Relaxed structures: I4122 CdAs2(100) on Fd-3m C(111)

2 cells of CdAs2(100) on 13 of C(111), with [01-1] along [3-41]; the film is strained by −1.7% and −3.5% in the plane and +3.6% along its normal. The learned potential PET-MAD placed the film on the substrate, for up to three pairs of terminations. DFT then relaxed up to 6 Å on each side of the interface, with the rest of the substrate held and the rest of the film rigid, and the same atoms of each slab alone.

The interface (48 As, 182 C, 24 Cd and 13 H atoms), relaxed in r2SCAN+rVV10:
267
Lattice="-2.5165 8.7173 0 -6.2911 -6.5379 0 0 0 53.76" pbc="T T F"
H -6.29 -3.632 7.189
H -3.773 -3.632 7.189
H -7.548 -1.453 7.189
H -5.031 -1.453 7.189
H -2.515 -1.453 7.189
H -6.29 0.726 7.189
H -3.773 0.726 7.189
H -1.257 0.726 7.189
H -7.548 2.905 7.189
H -5.031 2.905 7.189
H -2.515 2.905 7.189
H -3.773 5.085 7.189
H -2.515 7.264 7.189
C -6.291 -3.633 8.29
C -3.774 -3.633 8.29
C -7.549 -1.453 8.29
C -5.032 -1.453 8.29
C -2.516 -1.453 8.29
C -6.291 0.726 8.29
C -3.774 0.726 8.29
C -1.258 0.726 8.29
C -7.549 2.905 8.29
C -5.032 2.905 8.29
C -2.516 2.905 8.29
C -3.774 5.085 8.29
C -2.516 7.264 8.29
C -6.291 -5.086 8.774
C -5.032 -2.906 8.774
C -6.291 -0.727 8.774
C -3.774 -0.727 8.774
C -1.258 -0.727 8.774
C -7.549 1.452 8.774
C -5.032 1.452 8.774
C -2.516 1.452 8.774
C -6.29 3.632 8.774
C -3.774 3.632 8.774
C -1.258 3.632 8.774
C -5.032 5.811 8.774
C -2.516 5.811 8.774
C -6.291 -5.085 10.316
C -5.033 -2.906 10.316
C -6.291 -0.727 10.316
C -3.775 -0.727 10.316
C -1.258 -0.727 10.316
C -7.549 1.453 10.316
C -5.033 1.453 10.316
C -2.516 1.453 10.316
C -6.291 3.632 10.316
C -3.775 3.632 10.316
C -1.258 3.632 10.316
C -5.033 5.811 10.316
C -2.516 5.811 10.316
C -5.033 -4.359 10.828
C -6.291 -2.18 10.828
C -3.774 -2.18 10.828
C -7.549 0 10.828
C -5.033 0 10.828
C -2.516 0 10.828
C 0 -0.001 10.828
C -6.291 2.179 10.828
C -3.774 2.179 10.828
C -1.258 2.179 10.828
C -5.033 4.358 10.828
C -2.516 4.358 10.828
C -3.774 6.538 10.828
C -5.033 -4.359 12.366
C -6.291 -2.179 12.366
C -3.775 -2.179 12.366
C -7.549 0 12.366
C -5.033 0 12.366
C -2.517 0 12.366
C 0 0 12.366
C -6.291 2.179 12.366
C -3.775 2.179 12.366
C -1.258 2.179 12.366
C -5.033 4.359 12.366
C -2.517 4.359 12.366
C -3.775 6.538 12.366
C -6.291 -3.632 12.879
C -3.775 -3.632 12.879
C -7.549 -1.453 12.879
C -5.033 -1.453 12.879
C -2.517 -1.453 12.879
C -6.291 0.726 12.879
C -3.775 0.726 12.879
C -1.258 0.726 12.879
C -7.549 2.906 12.879
C -5.033 2.906 12.879
C -2.517 2.906 12.879
C -3.775 5.085 12.879
C -2.517 7.264 12.879
C -6.291 -3.632 14.42
C -3.775 -3.632 14.42
C -7.549 -1.453 14.42
C -5.033 -1.453 14.42
C -2.517 -1.453 14.42
C -6.291 0.726 14.42
C -3.775 0.726 14.42
C -1.258 0.726 14.42
C -7.549 2.906 14.42
C -5.033 2.906 14.42
C -2.517 2.906 14.42
C -3.775 5.085 14.42
C -2.517 7.264 14.42
C -6.291 -5.085 14.934
C -5.033 -2.906 14.934
C -6.291 -0.726 14.934
C -3.775 -0.726 14.934
C -1.258 -0.726 14.934
C -7.549 1.453 14.934
C -5.033 1.453 14.934
C -2.517 1.453 14.934
C -6.291 3.632 14.934
C -3.775 3.632 14.934
C -1.258 3.632 14.934
C -5.033 5.812 14.934
C -2.517 5.812 14.934
C -6.291 -5.085 16.475
C -5.033 -2.906 16.475
C -6.291 -0.726 16.475
C -3.775 -0.726 16.475
C -1.258 -0.726 16.475
C -7.549 1.453 16.475
C -5.033 1.453 16.475
C -2.517 1.453 16.475
C -6.291 3.632 16.475
C -3.775 3.632 16.475
C -1.258 3.632 16.475
C -5.033 5.812 16.475
C -2.517 5.812 16.475
C -5.033 -4.359 16.989
C -6.291 -2.179 16.989
C -3.775 -2.179 16.989
C -7.549 0 16.989
C -5.033 0 16.989
C -2.517 0 16.989
C 0 0 16.989
C -6.291 2.179 16.989
C -3.775 2.179 16.989
C -1.258 2.179 16.989
C -5.033 4.359 16.989
C -2.517 4.359 16.989
C -3.775 6.538 16.989
C -5.034 -4.363 18.548
C -6.288 -2.178 18.538
C -3.771 -2.179 18.524
C -7.551 0.002 18.537
C -5.032 0.004 18.539
C -2.513 0.009 18.535
C -0.002 0.005 18.544
C -3.776 2.177 18.521
C -1.251 2.185 18.522
C -5.026 4.357 18.545
C -2.519 4.367 18.519
C -3.778 6.538 18.527
C -6.29 2.183 18.551
C -3.772 -3.644 19.024
C -7.552 -1.457 19.035
C -5.031 -1.447 19.021
C -2.512 -1.446 19.023
C -6.293 0.729 19.037
C -2.516 2.912 18.971
C -2.529 7.271 19.029
C -6.289 -3.625 19.064
C -3.771 0.728 19.05
C -1.257 0.741 19.058
C -7.545 2.898 19.074
C -5.027 2.904 19.06
C -3.769 5.091 19.066
C -2.51 2.915 20.436
C -3.767 -3.64 20.553
C -7.547 -1.457 20.649
C -5.028 -1.445 20.59
C -2.521 -1.445 20.559
C -6.295 0.707 20.634
C -1.255 0.755 20.65
C -2.536 7.28 20.556
C -6.287 -3.633 20.699
C -3.774 0.726 20.674
C -7.539 2.901 20.713
C -5.011 2.892 20.668
C -3.761 5.093 20.723
C -6.282 -0.744 20.991
C -5.06 5.83 21.037
C -6.282 -5.08 21.146
C -4.995 -2.882 21.08
C -3.764 -0.756 21.064
C -1.285 -0.714 21.093
C -7.571 1.405 21.098
C -5.038 1.435 21.114
C -2.52 1.519 21.052
C -3.716 3.602 21.077
C -1.309 3.609 21.071
C -6.251 3.65 21.139
C -2.484 5.86 21.114
As -3.77 -2.378 22.684
As -2.589 2.89 22.684
As -8.109 0.224 22.897
As -1.405 -0.786 23.145
Cd -5.228 1.028 23.34
As -6.191 3.854 23.32
Cd -6.38 -5.01 23.437
As -4.847 -1.351 24.555
As -4.218 4.704 24.998
As -6.57 -2.936 25.154
Cd -1.722 5.811 25.837
Cd -3.049 -2.109 26.344
Cd -3.611 2.612 26.382
Cd -5.371 -4.682 26.626
As -1.111 -0.183 26.603
As -5.697 0.843 26.585
As -4.845 -0.89 28.134
As -1.897 1.554 28.133
As -6.3 2.644 28.133
As -2.958 6.738 28.134
As -3.369 0.332 29.646
As -7.773 1.422 29.646
Cd -6.464 -4.976 30.209
Cd -2.165 -1.988 30.209
Cd -6.569 -0.898 30.209
Cd -4.577 2.652 30.209
As -4.315 -3.483 30.761
As -2.428 4.144 30.761
As -5.042 -1.715 32.274
As -1.7 2.379 32.275
As -6.104 3.469 32.275
As -3.155 5.913 32.274
As -6.515 -2.937 33.787
As -4.628 4.691 33.787
Cd -5.311 -5.257 34.35
Cd -3.319 -1.707 34.35
Cd -7.723 -0.617 34.35
Cd -3.424 2.37 34.35
As -1.17 -0.214 34.902
As -5.574 0.875 34.902
As -4.845 -0.89 36.417
As -1.897 1.554 36.415
As -6.3 2.644 36.415
As -2.958 6.738 36.417
As -3.369 0.332 37.928
As -7.773 1.422 37.928
Cd -6.464 -4.976 38.492
Cd -2.165 -1.988 38.491
Cd -6.569 -0.898 38.491
Cd -4.577 2.652 38.492
As -4.315 -3.483 39.044
As -2.428 4.144 39.044
As -5.042 -1.715 40.557
As -1.7 2.379 40.558
As -6.104 3.469 40.558
As -3.155 5.913 40.557
As -6.506 -2.947 42.051
As -4.619 4.681 42.051
Cd -3.199 -1.622 42.484
Cd -7.602 -0.533 42.484
Cd -5.22 -5.194 42.777
Cd -3.333 2.434 42.777
As -1.164 -0.12 43.241
As -5.568 0.97 43.241
As -4.724 -0.862 44.64
As -2.836 6.766 44.64
As -1.837 1.624 44.818
As -6.241 2.714 44.818
As -3.539 0.607 46.242
As -7.943 1.697 46.242
Cd -2.164 -1.552 46.404
Cd -6.568 -0.462 46.404

The strained slab of I4122 CdAs2(100) alone (48 As and 24 Cd atoms), relaxed in r2SCAN+rVV10:
72
Lattice="-2.5165 8.7173 0 -6.2911 -6.5379 0 0 0 38.4" pbc="T T F"
Cd -6.311 -2.785 6.961
As -3.773 -3.07 7.342
As -2.513 4.049 7.44
As -2.941 6.068 8.745
Cd -5.141 1.22 8.762
As -1.495 2.409 9.013
As -6.053 3.772 8.954
As -4.638 -1.467 9.055
As -6.385 -2.69 10.447
As -4.342 4.881 10.364
Cd -7.635 -0.35 10.875
Cd -5.128 -4.923 11.125
Cd -3.164 2.62 11.102
Cd -3.013 -1.612 11.168
As -0.925 -0.017 11.625
As -5.39 1.058 11.645
As -4.623 -0.7 13.127
As -1.674 1.744 13.126
As -6.078 2.834 13.126
As -2.735 6.928 13.127
As -3.147 0.522 14.639
As -7.551 1.612 14.639
Cd -6.242 -4.786 15.202
Cd -1.943 -1.798 15.201
Cd -6.347 -0.708 15.201
Cd -4.354 2.842 15.202
As -4.093 -3.293 15.754
As -2.205 4.334 15.754
As -4.819 -1.525 17.267
As -1.477 2.569 17.268
As -5.881 3.659 17.268
As -2.932 6.103 17.267
As -6.292 -2.747 18.78
As -4.405 4.881 18.78
Cd -5.088 -5.067 19.343
Cd -3.096 -1.517 19.343
Cd -7.5 -0.427 19.343
Cd -3.201 2.56 19.343
As -0.947 -0.024 19.895
As -5.351 1.065 19.895
As -4.623 -0.7 21.41
As -1.674 1.744 21.408
As -6.078 2.834 21.408
As -2.735 6.928 21.41
As -3.147 0.522 22.921
As -7.551 1.612 22.921
Cd -6.242 -4.786 23.485
Cd -1.943 -1.798 23.484
Cd -6.347 -0.708 23.484
Cd -4.354 2.842 23.485
As -4.093 -3.293 24.037
As -2.205 4.334 24.037
As -4.819 -1.525 25.55
As -2.932 6.103 25.55
As -1.477 2.569 25.551
As -5.881 3.659 25.551
As -6.283 -2.757 27.044
As -4.396 4.871 27.044
Cd -2.976 -1.432 27.477
Cd -7.38 -0.343 27.477
Cd -4.997 -5.004 27.77
Cd -3.11 2.624 27.77
As -0.942 0.07 28.234
As -5.345 1.16 28.234
As -4.501 -0.672 29.633
As -2.614 6.956 29.633
As -1.614 1.814 29.811
As -6.018 2.904 29.811
As -3.316 0.797 31.235
As -7.72 1.887 31.235
Cd -1.941 -1.362 31.397
Cd -6.345 -0.272 31.397
